Relaxed structures from a DFT study of interstitial F in amorphous In-Ga-Zn oxide (In:Ga:Zn = 3:2:1)

They can include metastable forms and reference structures, such as a clean host or a free molecule. Learned potentials proposed many of the starting structures, and made any amorphous part.

A periodic cell (FGa24In36O102Zn12, charge -1), relaxed in r2SCAN:
175
Lattice="13.0886 0 0 0 13.0886 0 0 0 13.0886" pbc="T T T"
O 5.113 2.905 0.076
O 8.301 9.943 0.06
O 3.059 10.829 0.168
O 2.754 0.64 0.325
O 3.737 5.354 0.357
Ga 7.593 8.275 0.383
O 10.588 0.428 0.474
In 12.589 7.349 0.542
O 3.227 8.141 0.604
O 10.774 8.381 0.867
O 0.106 1.149 0.992
O 11.638 5.459 1.081
In 7.161 11.518 1.119
O 10.289 3.184 1.244
O 8.039 4.729 1.234
O 0.494 9.216 1.208
O 5.445 10.337 1.2
Ga 8.484 2.849 1.289
Zn 4.653 6.88 1.342
O 5.729 0.101 1.456
In 3.8 12.237 1.533
Ga 1.777 1.48 1.741
In 4.259 3.83 1.739
O 11.058 10.985 1.739
Zn 11.597 1.895 1.845
In 0.744 4.767 1.839
O 2.197 3.296 1.873
O 7.798 7.614 2.127
Zn 2.125 8.402 2.211
Zn 10.162 12.581 2.272
O 5.482 5.488 2.38
O 0.771 6.775 2.413
Ga 7.249 5.847 2.549
In 9.825 8.195 2.738
O 8.412 11.854 2.686
O 3.022 0.619 2.805
O 7.878 2.075 2.816
In 10.621 4.58 2.763
In 12.636 10.175 2.809
Zn 6.061 1.294 3.023
O 12.491 3.65 3.002
Zn 4.971 9.587 2.98
O 4.021 7.915 3.171
O 11.25 0.687 3.337
O 3.756 11.107 3.345
O 4.783 2.743 3.459
O 10.109 6.331 3.584
O 0.569 11.765 3.687
O 0.918 1.656 3.834
O 1.249 9.127 3.826
O 11.259 9.129 3.973
Ga 12.843 0.244 4.073
O 6.316 10.446 4.149
O 7.378 5.318 4.302
Ga 7.757 12.019 4.404
O 9.863 3.553 4.474
In 0.685 7.145 4.49
O 6.101 13.026 4.47
In 3.093 1.545 4.631
Ga 8.621 2.157 4.6
Ga 0.351 3.302 4.598
O 1.102 5.04 4.689
O 8.764 8.333 4.769
In 2.171 10.802 4.787
O 8.929 0.335 4.945
In 5.741 4.029 4.944
O 3.962 5.24 4.949
Ga 3.984 7.146 4.857
Ga 4.84 11.69 4.91
In 8.894 6.27 5.335
O 7.055 2.508 5.449
In 6.964 9.061 5.531
O 3.225 12.716 5.549
O 5.564 7.466 5.729
In 10.24 9.636 5.704
O 2.406 7.41 5.785
O 4.082 10.208 5.819
O 8.428 10.875 5.781
O 12.534 0.233 5.924
O 1.929 2.845 5.898
Ga 2.488 4.69 5.903
F 4.545 2.325 6.008
O 12.367 3.206 6.116
Ga 10.608 3.688 6.245
O 12.774 7.535 6.227
In 10.397 0.252 6.449
Zn 6.175 1.085 6.413
O 10.432 5.507 6.5
O 1.041 10.487 6.574
O 11.146 11.252 6.608
O 9.569 2.26 6.687
O 5.855 4.649 7.022
O 7.868 6.913 7.107
Ga 12.886 11.733 7.145
O 5.921 12.331 7.065
Ga 6.102 6.451 7.206
In 0.278 1.72 7.278
Ga 11.473 6.826 7.322
In 1.276 8.546 7.292
O 10.346 8.342 7.456
Zn 4.982 10.366 7.507
Zn 2.984 12.606 7.499
O 6.734 9.518 7.567
O 2.391 5.085 7.682
In 7.773 11.467 7.794
O 1.102 12.912 7.954
O 9.15 13.02 8.134
O 3.86 1.094 8.221
O 11.631 1.094 8.351
O 6.611 1.781 8.366
Ga 6.109 3.597 8.536
Zn 0.644 4.813 8.546
In 8.275 8.278 8.649
In 8.76 2.094 8.662
O 12.233 5.932 8.706
O 5.386 6.943 8.801
O 2.744 8.381 8.787
O 3.865 11.262 8.783
O 0.78 2.933 8.943
O 10.444 3.686 8.928
O 12.912 8.613 8.859
In 3.37 6.322 9.036
O 9.128 10.236 9.008
O 12.204 11.461 9.028
In 11.146 9.651 9.079
In 5.35 0.067 9.239
O 7.797 3.999 9.2
In 2.869 2.532 9.286
O 4.577 3.87 9.539
Ga 9.326 4.872 9.743
O 9.387 6.72 9.737
O 6.839 11.823 9.667
In 10.607 12.725 9.716
Ga 3.19 9.89 9.85
In 11.698 2.423 10.057
In 0.762 12.442 10.072
O 1.495 5.703 10.245
In 13.005 7.139 10.297
O 2.139 0.801 10.425
O 9.706 1.417 10.467
O 7.43 8.715 10.548
O 1.698 10.658 10.585
In 5.798 7.477 10.902
O 12.333 0.558 11.02
O 3.996 6.366 11.01
In 7.972 10.765 11.027
O 10.79 9.02 11.103
O 4.39 9.26 11.118
O 4.848 0.89 11.154
O 2.772 3.174 11.428
Ga 9.964 7.411 11.386
O 9.864 11.681 11.404
Zn 1.091 4.133 11.571
O 6.494 5.442 11.575
O 12.329 3.569 11.668
In 4.662 4.363 11.689
O 9.511 4.581 11.662
O 11.552 6.468 11.725
Ga 3.15 1.323 11.829
O 0.846 8.075 11.948
Zn 9.164 0.591 12.212
In 2.457 6.695 12.339
O 7.439 12.499 12.395
Ga 11.194 4.725 12.523
Ga 8.004 5.251 12.525
O 12.651 11.401 12.467
O 8.638 7.021 12.59
In 1.222 10.137 12.558
In 6.168 1.138 12.723
Ga 12.266 0.09 12.839
O 7.981 2.115 12.821
In 10.723 10.32 12.884
O 0.892 5.496 12.998
Ga 4.378 9.488 12.977
O 5.821 7.96 13.064

A periodic cell (FGa24In36O102Zn12, charge -1), relaxed in HSE06:
175
Lattice="13.0886 0 0 0 13.0886 0 0 0 13.0886" pbc="T T T"
O 5.118 2.909 0.067
O 8.284 9.945 0.053
O 3.037 10.817 0.195
O 2.753 0.646 0.321
O 3.74 5.347 0.341
Ga 7.585 8.279 0.382
O 10.593 0.412 0.473
In 12.595 7.348 0.546
O 3.224 8.13 0.601
O 10.781 8.367 0.873
O 0.105 1.14 0.992
O 11.642 5.453 1.07
In 7.142 11.519 1.109
O 8.029 4.731 1.226
O 0.483 9.211 1.21
O 5.441 10.333 1.191
Ga 8.475 2.859 1.292
O 10.278 3.168 1.294
Zn 4.656 6.877 1.329
O 5.704 0.095 1.443
In 3.779 12.246 1.53
Ga 1.776 1.493 1.728
In 4.269 3.833 1.725
O 11.048 10.958 1.735
Zn 11.577 1.858 1.838
In 0.756 4.774 1.837
O 2.202 3.305 1.866
O 7.803 7.612 2.12
Zn 2.117 8.4 2.206
Zn 10.156 12.55 2.27
O 5.493 5.487 2.355
O 0.769 6.77 2.421
Ga 7.256 5.844 2.554
In 9.827 8.167 2.734
O 8.38 11.867 2.675
O 3.01 0.632 2.798
O 7.849 2.085 2.809
In 10.649 4.572 2.77
In 12.625 10.166 2.813
Zn 6.039 1.29 3.019
O 12.52 3.686 3.021
Zn 4.963 9.6 2.977
O 4.026 7.919 3.175
O 11.25 0.655 3.334
O 3.74 11.119 3.337
O 4.781 2.762 3.454
O 10.044 6.299 3.562
O 0.538 11.751 3.719
O 0.907 1.656 3.849
O 1.241 9.133 3.821
O 11.227 9.134 3.96
Ga 12.838 0.246 4.09
O 6.307 10.444 4.158
O 7.365 5.322 4.31
Ga 7.743 12.016 4.399
O 9.871 3.519 4.46
In 0.728 7.148 4.497
O 6.091 13.019 4.469
In 3.082 1.546 4.623
Ga 8.604 2.152 4.571
Ga 0.382 3.317 4.609
O 1.127 5.06 4.705
O 8.758 8.321 4.788
In 2.161 10.8 4.787
O 8.912 0.341 4.941
Ga 4.002 7.163 4.864
Ga 4.82 11.699 4.889
In 5.745 4.023 4.956
O 3.992 5.261 4.973
In 8.876 6.27 5.345
O 7.065 2.515 5.456
In 6.97 9.071 5.53
O 3.216 12.727 5.54
O 5.577 7.481 5.742
In 10.233 9.632 5.701
O 2.424 7.461 5.779
O 4.071 10.238 5.816
O 8.432 10.879 5.772
O 12.503 0.255 5.942
O 1.957 2.869 5.87
Ga 2.514 4.701 5.907
F 4.552 2.3 5.996
O 12.385 3.215 6.117
Ga 10.619 3.676 6.207
O 12.792 7.53 6.216
In 10.373 0.237 6.431
Zn 6.188 1.087 6.425
O 10.437 5.498 6.468
O 1.03 10.49 6.569
O 11.146 11.256 6.57
O 9.608 2.252 6.712
O 5.868 4.644 7.035
O 7.87 6.896 7.133
Ga 12.874 11.736 7.134
O 5.951 12.334 7.086
Ga 6.099 6.45 7.214
In 0.246 1.725 7.303
Ga 11.482 6.816 7.297
In 1.261 8.56 7.29
O 10.368 8.339 7.442
Zn 4.995 10.392 7.495
Zn 2.991 12.617 7.499
O 6.748 9.524 7.554
O 2.404 5.151 7.668
In 7.789 11.46 7.798
O 1.094 12.914 7.94
O 9.173 13.006 8.132
O 3.886 1.078 8.243
O 11.649 1.107 8.408
O 6.643 1.777 8.374
Ga 6.126 3.587 8.545
Zn 0.668 4.816 8.536
In 8.784 2.098 8.665
O 12.256 5.947 8.684
In 8.27 8.275 8.65
O 5.367 6.949 8.798
O 2.717 8.406 8.789
O 3.869 11.258 8.783
O 0.847 2.939 8.906
O 12.912 8.619 8.871
O 10.446 3.685 8.981
In 3.351 6.374 9.035
O 9.135 10.212 8.994
O 12.19 11.458 9.013
In 11.146 9.639 9.082
In 5.38 0.065 9.245
O 7.808 3.988 9.212
In 2.893 2.511 9.294
O 4.604 3.82 9.56
O 9.379 6.721 9.744
O 6.859 11.817 9.668
In 10.609 12.716 9.719
Ga 9.32 4.875 9.76
Ga 3.178 9.909 9.855
In 0.759 12.452 10.046
In 11.666 2.406 10.101
O 1.492 5.715 10.246
In 13.013 7.139 10.29
O 2.138 0.795 10.423
O 9.702 1.396 10.47
O 7.403 8.722 10.529
O 1.694 10.685 10.6
In 5.785 7.479 10.901
O 12.34 0.534 11.034
O 3.987 6.364 11
In 7.972 10.757 11.027
O 10.774 9.023 11.103
O 4.365 9.261 11.125
O 4.854 0.861 11.166
O 2.78 3.16 11.424
Ga 9.963 7.412 11.384
O 9.859 11.664 11.394
Zn 1.104 4.136 11.564
O 6.489 5.454 11.578
O 12.333 3.576 11.661
In 4.664 4.362 11.68
O 9.514 4.604 11.68
O 11.56 6.483 11.713
Ga 3.155 1.31 11.821
O 0.847 8.07 11.951
Zn 9.156 0.576 12.22
In 2.459 6.693 12.338
O 7.431 12.494 12.399
Ga 11.213 4.754 12.502
Ga 7.998 5.272 12.529
O 12.638 11.377 12.498
O 8.63 7.038 12.582
In 1.21 10.132 12.559
In 6.165 1.138 12.727
Ga 12.27 0.067 12.847
O 7.977 2.096 12.84
In 10.72 10.307 12.884
O 0.901 5.497 13.001
Ga 4.363 9.487 12.979
O 5.819 7.965 13.054
